Relaxed point defects in HfTaN (P4/nmm)

Each is one defect in a periodic cell, named by the atoms that it adds and removes. Nearby atoms may have rearranged, and its site needn't be the most stable one. Unless it was free, the lattice is the bulk crystal's, which may come from another functional.

One interstitial Be atom (BeHf24N24Ta24), relaxed in r2SCAN with the lattice free:
73
Lattice="6.6293 0 7.8105 6.5993 0 -7.7855 -6.6142 9.9743 -0.0125" pbc="T T T"
N 5.776 2.525 -6.756
N 2.442 5.816 -6.749
Hf 0.78 7.443 -6.655
Hf 4.108 4.191 -6.591
Ta 2.467 9.078 -4.697
Ta 2.464 2.488 -4.557
Ta 5.74 2.541 -4.622
Ta 2.443 5.829 -4.574
Ta -0.874 9.098 -4.634
Ta 7.434 0.832 -3.425
Ta 4.153 0.832 -3.207
Ta 0.794 4.151 -3.217
Ta 4.105 4.17 -3.207
Ta 7.413 4.154 -3.207
Ta 0.798 7.485 -3.22
Ta 4.097 7.481 -3.186
N 8.813 0.832 -1.933
Hf 2.483 2.499 -1.159
Hf -0.844 5.845 -1.156
Hf 2.446 5.794 -1.152
Hf -4.131 9.139 -1.171
N 0.82 0.832 -1.074
N 4.082 0.832 -1.054
Be 7.473 0.832 -1.106
Hf 5.724 2.538 -1.103
Hf 5.771 5.794 -1.143
Hf 2.453 8.955 -1.054
Hf -0.89 9.101 -1.116
Hf 5.769 9.13 -1.131
Hf 9.067 2.684 -1.042
N 0.811 4.156 -1.047
N 4.101 4.179 -1.028
N 7.412 4.228 -1.002
N 0.798 7.411 -1.015
N -2.513 7.46 -1.041
N 4.136 7.455 -1.004
N 11.029 0.832 -0.906
N 2.458 2.495 0.998
N -0.848 5.83 1.045
N 2.457 5.823 1.049
N -4.156 9.143 0.985
N 5.791 9.114 1.043
Hf 0.816 0.832 1.123
Hf 4.144 0.832 1.127
N 5.741 2.517 1.085
N 9.099 2.542 1.102
Hf 0.795 4.196 1.143
N 5.767 5.809 1.058
N -0.874 9.121 1.073
N 2.484 9.096 1.089
Hf 10.745 0.832 1.225
Hf 4.127 4.175 1.172
Hf 7.404 4.152 1.223
Hf 4.123 7.448 1.207
Hf -2.487 7.464 1.159
Hf 0.789 7.487 1.211
Hf 7.382 0.832 1.312
Ta 2.482 2.56 3.101
Ta -0.845 5.829 3.239
Ta 2.458 5.81 3.224
Ta -0.888 9.158 3.247
Ta 2.479 9.151 3.241
Ta 5.726 2.481 3.26
Ta 5.769 5.81 3.251
Ta 7.421 0.832 4.605
Ta 4.112 4.157 4.612
Ta 0.809 7.487 4.581
Ta 4.12 7.468 4.591
Ta 3.968 0.832 4.728
Hf 2.461 5.845 6.646
Hf 5.784 2.509 6.667
N 4.151 4.184 6.794
N 0.826 7.482 6.751
